Relaxed crystal structures

CuF3 (R-3c), relaxed in r2SCAN:
{"group": "R-3c", "cell": {"a": 4.853, "c": 13.011}, "sites": [["Cu", "6b", 0, 0, 0], ["F", "18e", 0.371, 0, 0.25]]}

Li4SrCu3F12 (Im-3), relaxed in r2SCAN:
{"group": "Im-3", "cell": {"a": 7.409}, "sites": [["Sr", "2a", 0, 0, 0], ["Cu", "6b", 0, 0.5, 0.5], ["Li", "8c", 0.25, 0.25, 0.25], ["F", "24g", 0, 0.3106, 0.1733]]}

Tl4Cu3CdF12 (Im-3), relaxed in r2SCAN:
{"group": "Im-3", "cell": {"a": 8.402}, "sites": [["Cd", "2a", 0, 0, 0], ["Cu", "6b", 0, 0.5, 0.5], ["Tl", "8c", 0.25, 0.25, 0.25], ["F", "12d", 0.2651, 0, 0], ["F", "12e", 0.2244, 0, 0.5]]}

Tl2Ba2Cu3F12 (Pn-3), relaxed in r2SCAN:
{"group": "Pn-3", "origin": 1, "cell": {"a": 8.305}, "sites": [["Tl", "4b", 0.25, 0.25, 0.25], ["Ba", "4c", 0.75, 0.75, 0.75], ["Cu", "6d", 0, 0.5, 0.5], ["F", "12f", 0.2738, 0, 0], ["F", "12g", 0.2674, 0.5, 0]]}

Sr3Cu2F12 (Ia-3d), relaxed in r2SCAN:
{"group": "Ia-3d", "cell": {"a": 12.699}, "sites": [["Sr", "24c", 0.125, 0, 0.25], ["Cu", "16a", 0, 0, 0], ["F", "96h", 0.0267, 0.0533, 0.6374]]}

LiTl8YCu6F24 (Pm-3), relaxed in PBEsol:
{"group": "Pm-3", "cell": {"a": 8.316}, "sites": [["Y", "1a", 0, 0, 0], ["Li", "1b", 0.5, 0.5, 0.5], ["Cu", "3c", 0, 0.5, 0.5], ["Cu", "3d", 0.5, 0, 0], ["Tl", "8i", 0.2634, 0.2634, 0.2634], ["F", "6e", 0.2598, 0, 0], ["F", "6h", 0.2397, 0.5, 0.5], ["F", "6f", 0.228, 0, 0.5], ["F", "6g", 0.2705, 0.5, 0]]}

LiTl8YCu6F24 (Pm-3), relaxed in r2SCAN:
{"group": "Pm-3", "cell": {"a": 8.357}, "sites": [["Y", "1a", 0, 0, 0], ["Li", "1b", 0.5, 0.5, 0.5], ["Cu", "3c", 0, 0.5, 0.5], ["Cu", "3d", 0.5, 0, 0], ["Tl", "8i", 0.2634, 0.2634, 0.2634], ["F", "6e", 0.2601, 0, 0], ["F", "6h", 0.2394, 0.5, 0.5], ["F", "6f", 0.2242, 0, 0.5], ["F", "6g", 0.2739, 0.5, 0]]}
